Relaxed crystal structures

Na4Mn3O8 (F222), relaxed in r2SCAN+U:
{"group": "F222", "cell": {"a": 6.173, "b": 8.651, "c": 11.594}, "sites": [["Mn", "4a", 0, 0, 0], ["Mn", "8h", 0.25, 0.25, 0.1218], ["Na", "8g", 0, 0, 0.2695], ["Na", "8h", 0.25, 0.25, 0.6322], ["O", "8f", 0, 0.2235, 0], ["O", "16k", 0.221, 0.0324, 0.1128], ["O", "8j", 0.053, 0.25, 0.25]]}

Na2Mn2O5 (P-1), relaxed in r2SCAN+U:
{"group": "P-1", "cell": {"a": 5.439, "b": 5.962, "c": 6.377, "alpha": 78.96, "beta": 73.04, "gamma": 77.05}, "sites": [["Mn", "2i", 0.0126, 0.2538, 0.996], ["Mn", "2i", 0.2099, 0.0436, 0.593], ["Na", "2i", 0.2364, 0.5537, 0.5463], ["Na", "2i", 0.572, 0.6878, 0.8352], ["O", "2i", 0.2307, 0.482, 0.9141], ["O", "2i", 0.2328, 0.9676, 0.8902], ["O", "2i", 0.9671, 0.2999, 0.7183], ["O", "2i", 0.9375, 0.8576, 0.6826], ["O", "2i", 0.4979, 0.1987, 0.5004]]}

Na5Mn4O10 (P1), relaxed in r2SCAN+U:
{"group": "P1", "cell": {"a": 5.338, "b": 5.974, "c": 6.797, "alpha": 79.29, "beta": 73.35, "gamma": 75.06}, "sites": [["Mn", "1a", 0.005, 0.254, 0.998], ["Mn", "1a", 0.0007, 0.7415, 0.0253], ["Mn", "1a", 0.217, 0.0389, 0.6145], ["Mn", "1a", 0.8134, 0.9457, 0.4337], ["Na", "1a", 0.2344, 0.54, 0.5973], ["Na", "1a", 0.7851, 0.4402, 0.4469], ["Na", "1a", 0.4239, 0.8552, 0.1919], ["Na", "1a", 0.6087, 0.635, 0.8145], ["Na", "1a", 0.4059, 0.3415, 0.2131], ["O", "1a", 0.2388, 0.4598, 0.9382], ["O", "1a", 0.7593, 0.5206, 0.0983], ["O", "1a", 0.2477, 0.9589, 0.9011], ["O", "1a", 0.7751, 0.0341, 0.1335], ["O", "1a", 0.9556, 0.2996, 0.7415], ["O", "1a", 0.0612, 0.6871, 0.3172], ["O", "1a", 0.9345, 0.8645, 0.6884], ["O", "1a", 0.088, 0.1234, 0.3591], ["O", "1a", 0.5031, 0.1953, 0.5211], ["O", "1a", 0.5106, 0.7925, 0.5149]]}
